Relaxed structures: P-3m1 MgI2(01-11) on P-4m2 AlGaAs2(100) [zincblende (110)]

5 cells of MgI2(01-11) on 7 of AlGaAs2(100), with [10-1-1] along [02-1]; the film is strained by +0.2% and −1.7% in the plane and +0.6% along its normal. The learned potential PET-MAD placed the film on the substrate, for up to three pairs of terminations. DFT then relaxed up to 6 Å on each side of the interface, with the rest of the substrate held and the rest of the film rigid, and the same atoms of each slab alone.

The interface (42 Al, 84 As, 42 Ga, 60 I and 30 Mg atoms), relaxed in r2SCAN+rVV10:
258
Lattice="-7.9918 5.6719 0 -11.9877 -11.3438 0 0 0 56" pbc="T T F"
As -13.989 -7.261 7.017
As -9.993 -7.261 7.017
As -13.989 -1.589 7.017
As -9.993 -1.589 7.017
As -5.997 -1.589 7.017
As -2.001 -1.589 7.017
As -5.997 4.082 7.017
Ga -15.986 -6.09 7.709
Ga -11.99 -6.09 7.709
Ga -7.995 -6.09 7.709
Ga -11.99 -0.418 7.709
Ga -7.995 -0.418 7.709
Ga -3.999 -0.418 7.709
Ga -7.995 5.254 7.709
Al -13.986 -8.497 9.149
Al -9.99 -8.497 9.149
Al -13.986 -2.825 9.149
Al -9.99 -2.825 9.149
Al -5.994 -2.825 9.149
Al -9.99 2.847 9.149
Al -5.994 2.846 9.149
As -11.99 -9.912 9.267
As -15.986 -4.24 9.267
As -11.99 -4.24 9.267
As -7.994 -4.24 9.267
As -11.99 1.431 9.267
As -7.994 1.431 9.267
As -3.998 1.431 9.267
As -13.983 -7.128 11.221
As -9.987 -7.128 11.221
As -13.983 -1.456 11.221
As -9.987 -1.456 11.221
As -5.991 -1.456 11.221
As -1.995 -1.456 11.221
As -5.991 4.216 11.221
Ga -15.98 -5.69 11.264
Ga -11.984 -5.69 11.264
Ga -7.988 -5.69 11.264
Ga -11.984 -0.018 11.264
Ga -7.988 -0.018 11.264
Ga -3.992 -0.018 11.264
Ga -7.988 5.654 11.264
As -11.988 -9.923 13.243
Al -13.986 -8.508 13.243
Al -9.99 -8.508 13.243
As -15.984 -4.251 13.243
As -11.988 -4.251 13.243
As -7.992 -4.251 13.243
Al -13.986 -2.836 13.243
Al -9.99 -2.836 13.243
Al -5.994 -2.836 13.243
As -11.988 1.421 13.243
As -7.992 1.421 13.243
As -3.996 1.421 13.243
Al -9.99 2.836 13.243
Al -5.994 2.836 13.243
As -13.986 -7.093 15.241
As -9.99 -7.093 15.241
Ga -15.984 -5.672 15.241
Ga -11.988 -5.672 15.241
Ga -7.992 -5.672 15.241
As -13.986 -1.421 15.241
As -9.99 -1.421 15.241
As -5.994 -1.421 15.241
As -1.998 -1.421 15.241
Ga -11.988 0 15.241
Ga -7.992 0 15.241
Ga -3.996 0 15.241
Ga 0 0 15.241
As -5.994 4.251 15.241
As -11.988 -9.923 17.239
Al -13.986 -8.508 17.239
Al -9.99 -8.508 17.239
As -15.984 -4.251 17.239
As -11.988 -4.251 17.239
As -7.992 -4.251 17.239
Al -13.986 -2.836 17.239
Al -9.99 -2.836 17.239
Al -5.994 -2.836 17.239
As -11.988 1.421 17.239
As -7.992 1.421 17.239
As -3.996 1.421 17.239
Al -9.99 2.836 17.239
Al -5.994 2.836 17.239
As -13.986 -7.093 19.237
As -9.99 -7.093 19.237
Ga -15.984 -5.672 19.237
Ga -11.988 -5.672 19.237
Ga -7.992 -5.672 19.237
As -13.986 -1.421 19.237
As -9.99 -1.421 19.237
As -5.994 -1.421 19.237
As -1.998 -1.421 19.237
Ga -11.988 0 19.237
Ga -7.992 0 19.237
Ga -3.996 0 19.237
Ga 0 0 19.237
As -5.994 4.251 19.237
As -11.988 -9.923 21.235
Al -13.986 -8.508 21.235
Al -9.99 -8.508 21.235
As -15.984 -4.251 21.235
As -11.988 -4.251 21.235
As -7.992 -4.251 21.235
Al -13.986 -2.836 21.235
Al -9.99 -2.836 21.235
Al -5.994 -2.836 21.235
As -11.988 1.421 21.235
As -7.992 1.421 21.235
As -3.996 1.421 21.235
Al -9.99 2.836 21.235
Al -5.994 2.836 21.235
As -13.986 -7.093 23.233
As -9.99 -7.093 23.233
Ga -15.984 -5.672 23.233
Ga -11.988 -5.672 23.233
Ga -7.992 -5.672 23.233
As -13.986 -1.421 23.233
As -9.99 -1.421 23.233
As -5.994 -1.421 23.233
As -1.998 -1.421 23.233
Ga -11.988 0 23.233
Ga -7.992 0 23.233
Ga -3.996 0 23.233
Ga 0 0 23.233
As -5.994 4.251 23.233
As -11.964 -9.914 25.217
Al -13.966 -8.513 25.201
As -15.964 -4.252 25.24
Al -6.027 -2.853 25.211
As -12.023 1.402 25.228
As -8.009 1.419 25.21
As -3.987 1.445 25.179
Al -10.023 2.806 25.181
Al -6.009 2.816 25.194
Al -9.963 -8.489 25.274
As -11.977 -4.276 25.279
As -8.016 -4.296 25.293
Al -13.966 -2.819 25.272
Al -9.989 -2.828 25.251
As -6.012 -1.351 27.137
As -2.059 -1.398 27.139
Ga -8.02 5.602 27.143
As -13.949 -7.097 27.218
Ga -15.987 -5.735 27.193
As -9.997 -1.343 27.212
Ga -4.038 0.066 27.184
As -6.006 4.233 27.186
Ga -11.932 -5.695 27.314
As -13.969 -1.397 27.312
Ga -11.994 0.082 27.31
Ga -7.999 0.083 27.271
As -9.96 -7.145 27.388
Ga -7.973 -5.655 27.388
Al -10.01 2.473 28.731
Al -14.085 -8.935 28.763
Al -5.909 -2.917 28.963
Al -6.03 2.585 28.961
Al -10.033 -8.911 29.124
Al -13.965 -3.042 29.116
Al -9.952 -2.893 29.07
As -12.086 -10.2 29.255
As -15.935 -4.465 29.251
As -11.911 -4.321 29.329
As -4.069 1.228 29.315
As -7.925 -4.204 29.385
As -11.992 1.332 29.421
As -8.035 1.308 29.387
I -6.091 -1.164 31.229
I -10.136 -1.699 31.527
I -5.776 3.96 31.585
Mg -11.998 -11.255 31.747
Mg -15.899 -5.029 31.841
I -14.224 -2.409 31.786
Mg -11.864 -4.193 32.011
Mg -7.742 -3.412 32.036
I -10.271 -8.986 32.084
I -13.529 -6.58 32.384
I -2.579 0.674 32.477
I -9.413 -5.543 32.728
Mg -3.797 -1.917 32.66
I -9.387 2.427 32.65
I -5.222 -4.542 32.868
I -16.039 -4.872 34.926
I -12.074 -3.654 35.011
I -8.019 -2.541 35.028
I -7.891 5.377 35.06
I -4.095 -1.423 35.4
Mg -13.507 -6.129 35.464
Mg -9.455 2.937 35.492
Mg -9.521 -4.964 35.552
Mg -5.535 -3.956 35.609
Mg -17.495 -7.263 35.677
I -14.972 -8.633 35.837
I -6.909 1.551 35.812
I -11.005 -7.513 35.859
I -7.012 -6.451 35.91
I -10.906 0.392 35.922
I -17.611 -6.877 38.449
I -13.615 -5.743 38.449
I -9.619 -4.608 38.449
I -5.623 -3.474 38.449
I -9.619 3.332 38.449
Mg -15.073 -8.257 38.757
Mg -11.078 -7.123 38.757
Mg -7.082 -5.988 38.757
Mg -11.078 0.818 38.757
Mg -7.082 1.952 38.757
I -12.536 -9.639 39.065
I -16.532 -2.833 39.065
I -12.536 -1.699 39.065
I -8.54 -0.564 39.065
I -4.544 0.57 39.065
I -15.182 -7.897 41.656
I -11.186 -6.763 41.656
I -7.191 -5.629 41.656
I -11.187 1.177 41.656
I -7.191 2.312 41.656
Mg -12.645 -9.278 41.964
Mg -8.649 -8.143 41.964
Mg -12.645 -1.337 41.964
Mg -8.649 -0.203 41.964
Mg -4.654 0.932 41.964
I -18.099 -4.988 42.271
I -14.103 -3.854 42.271
I -10.107 -2.719 42.271
I -6.112 -1.585 42.271
I -2.116 -0.451 42.271
I -12.751 -8.921 44.868
I -8.755 -7.787 44.868
I -12.751 -0.981 44.868
I -8.755 0.154 44.868
I -4.759 1.288 44.868
Mg -18.204 -4.613 45.172
Mg -14.208 -3.478 45.172
Mg -10.212 -2.344 45.172
Mg -6.216 -1.21 45.172
Mg -2.22 -0.075 45.172
I -15.653 -6.029 45.359
I -11.658 -4.894 45.359
I -7.662 -3.76 45.359
I -3.666 -2.625 45.359
I -7.662 4.181 45.359
I -18.285 -4.318 48.068
I -14.289 -3.183 48.068
I -10.294 -2.049 48.068
I -6.298 -0.915 48.068
I -2.302 0.22 48.068
Mg -15.713 -5.81 48.178
Mg -11.717 -4.675 48.178
Mg -7.722 -3.541 48.178
Mg -3.726 -2.406 48.178
Mg -7.722 4.4 48.178
I -13.259 -6.866 49.009
I -9.263 -5.731 49.009
I -5.267 -4.597 49.009
I -9.263 2.209 49.009
I -5.267 3.343 49.009

The strained slab of P-3m1 MgI2(01-11) alone (60 I and 30 Mg atoms), relaxed in r2SCAN+rVV10:
90
Lattice="-7.9918 5.6719 0 -11.9877 -11.3438 0 0 0 30.72" pbc="T T F"
I -10.461 -9.551 6.712
I -14.455 -2.746 6.713
I -10.458 -1.609 6.71
I -6.466 -0.479 6.712
I -2.467 0.659 6.712
Mg -15.999 -4.936 7.544
Mg -12 -3.8 7.544
Mg -8.006 -2.669 7.545
Mg -4.009 -1.531 7.541
Mg -8.006 5.273 7.542
I -13.428 -6.424 7.653
I -9.433 -5.294 7.654
I -5.434 -4.155 7.652
I -9.433 2.65 7.653
I -5.437 3.783 7.653
I -16.066 -4.704 10.361
I -12.07 -3.573 10.362
I -8.074 -2.438 10.363
I -4.077 -1.304 10.359
I -8.072 5.503 10.359
Mg -17.51 -7.256 10.543
Mg -13.517 -6.121 10.543
Mg -9.52 -4.988 10.543
Mg -5.524 -3.853 10.543
Mg -9.519 2.954 10.543
I -14.972 -8.62 10.856
I -10.979 -7.484 10.855
I -6.981 -6.351 10.856
I -10.976 0.457 10.855
I -6.98 1.592 10.856
I -17.611 -6.888 13.45
I -13.615 -5.754 13.45
I -9.62 -4.619 13.45
I -5.624 -3.485 13.45
I -9.62 3.321 13.45
Mg -15.074 -8.268 13.758
Mg -11.078 -7.134 13.758
Mg -7.082 -5.999 13.758
Mg -11.078 0.807 13.758
Mg -7.082 1.941 13.758
I -12.536 -9.65 14.066
I -16.532 -2.844 14.066
I -12.536 -1.71 14.066
I -8.541 -0.575 14.066
I -4.545 0.559 14.066
I -15.183 -7.909 16.657
I -11.187 -6.774 16.657
I -7.191 -5.64 16.657
I -11.187 1.166 16.657
I -7.191 2.301 16.657
Mg -12.646 -9.289 16.965
Mg -8.65 -8.154 16.965
Mg -12.646 -1.348 16.965
Mg -8.65 -0.214 16.965
Mg -4.654 0.921 16.965
I -18.1 -4.999 17.273
I -14.104 -3.865 17.273
I -10.108 -2.73 17.273
I -6.112 -1.596 17.273
I -2.116 -0.462 17.273
I -12.752 -8.933 19.87
I -8.756 -7.798 19.87
I -12.752 -0.992 19.87
I -8.756 0.142 19.87
I -4.76 1.277 19.87
Mg -18.204 -4.624 20.173
Mg -14.209 -3.49 20.173
Mg -10.213 -2.355 20.173
Mg -6.217 -1.221 20.173
Mg -2.221 -0.086 20.173
I -15.654 -6.04 20.36
I -11.658 -4.905 20.36
I -7.662 -3.771 20.36
I -3.666 -2.637 20.36
I -7.662 4.17 20.36
I -18.286 -4.329 23.069
I -14.29 -3.195 23.069
I -10.294 -2.06 23.069
I -6.298 -0.926 23.069
I -2.303 0.208 23.069
Mg -15.714 -5.821 23.179
Mg -11.718 -4.686 23.179
Mg -7.722 -3.552 23.179
Mg -3.727 -2.417 23.179
Mg -7.722 4.389 23.179
I -13.26 -6.877 24.01
I -9.264 -5.743 24.01
I -5.268 -4.608 24.01
I -9.264 2.198 24.01
I -5.268 3.332 24.01

The interface (42 Al, 84 As, 42 Ga, 60 I and 30 Mg atoms), relaxed in r2SCAN+rVV10:
258
Lattice="-7.9918 5.6719 0 -11.9877 -11.3438 0 0 0 56" pbc="T T F"
As -11.997 -10.103 7.011
As -15.992 -4.431 7.011
As -11.997 -4.431 7.011
As -8.001 -4.431 7.011
As -11.997 1.241 7.011
As -8.001 1.241 7.011
As -4.005 1.241 7.011
Al -13.994 -8.917 7.669
Al -9.998 -8.917 7.669
Al -13.994 -3.245 7.669
Al -9.998 -3.245 7.669
Al -6.002 -3.245 7.669
Al -9.998 2.427 7.669
Al -6.002 2.427 7.669
Ga -11.988 -11.322 9.159
Ga -15.984 -5.65 9.159
Ga -11.988 -5.65 9.159
Ga -7.992 -5.65 9.159
Ga -11.988 0.022 9.159
Ga -7.992 0.022 9.159
Ga -3.996 0.022 9.159
As -17.983 -7.084 9.251
As -13.987 -7.084 9.251
As -9.991 -7.084 9.251
As -13.987 -1.412 9.251
As -9.991 -1.412 9.251
As -5.995 -1.412 9.251
As -1.999 -1.412 9.251
As -11.99 -9.939 11.225
As -15.986 -4.267 11.225
As -11.991 -4.267 11.225
As -7.995 -4.267 11.225
As -11.991 1.405 11.225
As -7.995 1.404 11.225
As -3.999 1.405 11.225
Al -13.988 -8.516 11.251
Al -9.992 -8.516 11.251
Al -13.988 -2.844 11.251
Al -9.992 -2.844 11.251
Al -5.996 -2.844 11.251
Al -9.992 2.828 11.251
Al -5.996 2.828 11.251
As -13.986 -7.093 13.236
As -9.99 -7.093 13.236
Ga -15.984 -5.672 13.236
Ga -11.988 -5.672 13.236
Ga -7.992 -5.672 13.236
As -13.986 -1.421 13.236
As -9.99 -1.421 13.236
As -5.994 -1.421 13.236
As -1.998 -1.421 13.236
Ga -11.988 0 13.236
Ga -7.992 0 13.236
Ga -3.996 0 13.236
Ga 0 0 13.236
As -5.994 4.251 13.236
As -11.988 -9.923 15.234
Al -13.986 -8.508 15.234
Al -9.99 -8.508 15.234
As -15.984 -4.251 15.234
As -11.988 -4.251 15.234
As -7.992 -4.251 15.234
Al -13.986 -2.836 15.234
Al -9.99 -2.836 15.234
Al -5.994 -2.836 15.234
As -11.988 1.421 15.234
As -7.992 1.421 15.234
As -3.996 1.421 15.234
Al -9.99 2.836 15.234
Al -5.994 2.836 15.234
As -13.986 -7.093 17.232
As -9.99 -7.093 17.232
Ga -15.984 -5.672 17.232
Ga -11.988 -5.672 17.232
Ga -7.992 -5.672 17.232
As -13.986 -1.421 17.232
As -9.99 -1.421 17.232
As -5.994 -1.421 17.232
As -1.998 -1.421 17.232
Ga -11.988 0 17.232
Ga -7.992 0 17.232
Ga -3.996 0 17.232
Ga 0 0 17.232
As -5.994 4.251 17.232
As -11.988 -9.923 19.23
Al -13.986 -8.508 19.23
Al -9.99 -8.508 19.23
As -15.984 -4.251 19.23
As -11.988 -4.251 19.23
As -7.992 -4.251 19.23
Al -13.986 -2.836 19.23
Al -9.99 -2.836 19.23
Al -5.994 -2.836 19.23
As -11.988 1.421 19.23
As -7.992 1.421 19.23
As -3.996 1.421 19.23
Al -9.99 2.836 19.23
Al -5.994 2.836 19.23
As -13.986 -7.093 21.228
As -9.99 -7.093 21.228
Ga -15.984 -5.672 21.228
Ga -11.988 -5.672 21.228
Ga -7.992 -5.672 21.228
As -13.986 -1.421 21.228
As -9.99 -1.421 21.228
As -5.994 -1.421 21.228
As -1.998 -1.421 21.228
Ga -11.988 0 21.228
Ga -7.992 0 21.228
Ga -3.996 0 21.228
Ga 0 0 21.228
As -5.994 4.251 21.228
As -11.988 -9.923 23.226
Al -13.986 -8.508 23.226
Al -9.99 -8.508 23.226
As -15.984 -4.251 23.226
As -11.988 -4.251 23.226
As -7.992 -4.251 23.226
Al -13.986 -2.836 23.226
Al -9.99 -2.836 23.226
Al -5.994 -2.836 23.226
As -11.988 1.421 23.226
As -7.992 1.421 23.226
As -3.996 1.421 23.226
Al -9.99 2.836 23.226
Al -5.994 2.836 23.226
As -17.953 -7.087 25.223
Ga -19.954 -5.681 25.192
Ga -7.993 -5.681 25.229
As -10.022 -1.453 25.233
As -6.007 -1.43 25.215
As -1.986 -1.403 25.187
Ga -12.02 -0.032 25.192
Ga -8.025 -0.04 25.167
Ga -4.006 -0.025 25.171
As -13.961 -7.108 25.255
As -9.981 -7.128 25.281
Ga -15.949 -5.656 25.264
Ga -11.969 -5.663 25.259
As -14.008 -1.476 25.292
As -4.004 1.434 27.143
As -12.01 1.484 27.109
As -8.044 1.452 27.109
As -11.934 -9.942 27.214
Al -13.96 -8.569 27.246
As -8.008 -4.194 27.184
Al -6.025 2.794 27.19
Al -10.026 2.886 27.2
Al -9.932 -8.527 27.341
As -11.982 -4.24 27.291
Al -10.005 -2.777 27.32
Al -6.016 -2.784 27.271
As -15.951 -4.305 27.364
Al -13.969 -2.817 27.407
Ga -8.016 -0.355 28.68
Ga -4.044 -0.392 28.69
Ga -8.043 5.221 28.753
Ga -11.91 -0.15 28.868
Ga -16.026 -6.125 29.047
Ga -7.946 -5.789 29.003
Ga -11.974 -5.923 29.065
As -13.943 -7.348 29.341
As -2.068 -1.586 29.323
As -6.081 3.927 29.348
As -9.912 -7.189 29.38
As -9.978 -1.501 29.416
As -6.044 -1.52 29.374
As -13.91 -1.41 29.429
I -12.084 1.793 31.192
I -8.117 -4.431 31.461
I -12.219 -5.081 31.734
Mg -13.922 -7.634 32.069
Mg -9.851 -6.804 32.101
I -16.314 -6.016 32.125
Mg -13.712 -0.388 32.123
Mg -5.955 2.931 32.139
I -3.571 1.3 32.221
I -11.494 -9.156 32.507
I -8.556 3.827 32.463
I -7.332 -0.002 32.583
I -15.384 -2.54 32.746
Mg -9.79 1.256 32.669
I -11.156 -1.496 32.868
I -10.021 -6.214 35.033
I -5.989 -5.149 35.003
I -13.999 -7.349 35.081
I -5.961 2.866 35.209
I -10.073 1.669 35.4
Mg -11.492 -8.697 35.507
Mg -7.439 0.365 35.541
Mg -3.488 1.532 35.54
Mg -15.492 -1.908 35.568
Mg -11.49 -0.887 35.612
I -4.904 -1.002 35.793
I -0.978 0.15 35.84
I -16.978 -4.426 35.873
I -12.967 -3.365 35.91
I -8.858 -2.182 35.901
I -11.588 -8.328 38.446
I -15.584 -1.521 38.446
I -11.588 -0.387 38.446
I -7.592 0.747 38.446
I -3.596 1.882 38.446
Mg -17.043 -4.036 38.754
Mg -13.047 -2.901 38.754
Mg -9.051 -1.767 38.754
Mg -5.055 -0.633 38.754
Mg -1.06 0.502 38.754
I -18.501 -6.553 39.061
I -14.505 -5.418 39.061
I -10.509 -4.284 39.061
I -6.513 -3.149 39.061
I -2.518 -2.015 39.061
I -13.156 -10.483 41.653
I -17.152 -3.676 41.653
I -13.156 -2.542 41.653
I -9.16 -1.408 41.653
I -5.164 -0.273 41.653
Mg -18.611 -6.191 41.961
Mg -14.615 -5.056 41.961
Mg -10.619 -3.922 41.961
Mg -6.623 -2.788 41.961
Mg -2.627 -1.653 41.961
I -16.073 -7.573 42.268
I -12.077 -6.439 42.268
I -8.081 -5.304 42.268
I -12.077 1.502 42.268
I -8.081 2.636 42.268
I -18.716 -5.835 44.865
I -14.72 -4.7 44.865
I -10.724 -3.566 44.865
I -6.729 -2.432 44.865
I -2.733 -1.297 44.865
Mg -16.177 -7.198 45.169
Mg -12.181 -6.064 45.169
Mg -8.186 -4.929 45.169
Mg -4.19 -3.795 45.169
Mg -8.186 3.011 45.169
I -13.627 -8.614 45.356
I -9.631 -7.479 45.356
I -13.627 -0.673 45.356
I -9.631 0.461 45.356
I -5.635 1.596 45.356
I -16.259 -6.903 48.065
I -12.263 -5.769 48.065
I -8.267 -4.634 48.065
I -4.271 -3.5 48.065
I -8.267 3.306 48.065
Mg -13.687 -8.395 48.175
Mg -9.691 -7.26 48.175
Mg -13.687 -0.454 48.175
Mg -9.691 0.68 48.175
Mg -5.695 1.815 48.175
I -11.233 -9.451 49.005
I -15.229 -2.645 49.005
I -11.233 -1.51 49.005
I -7.237 -0.376 49.005
I -3.241 0.758 49.005
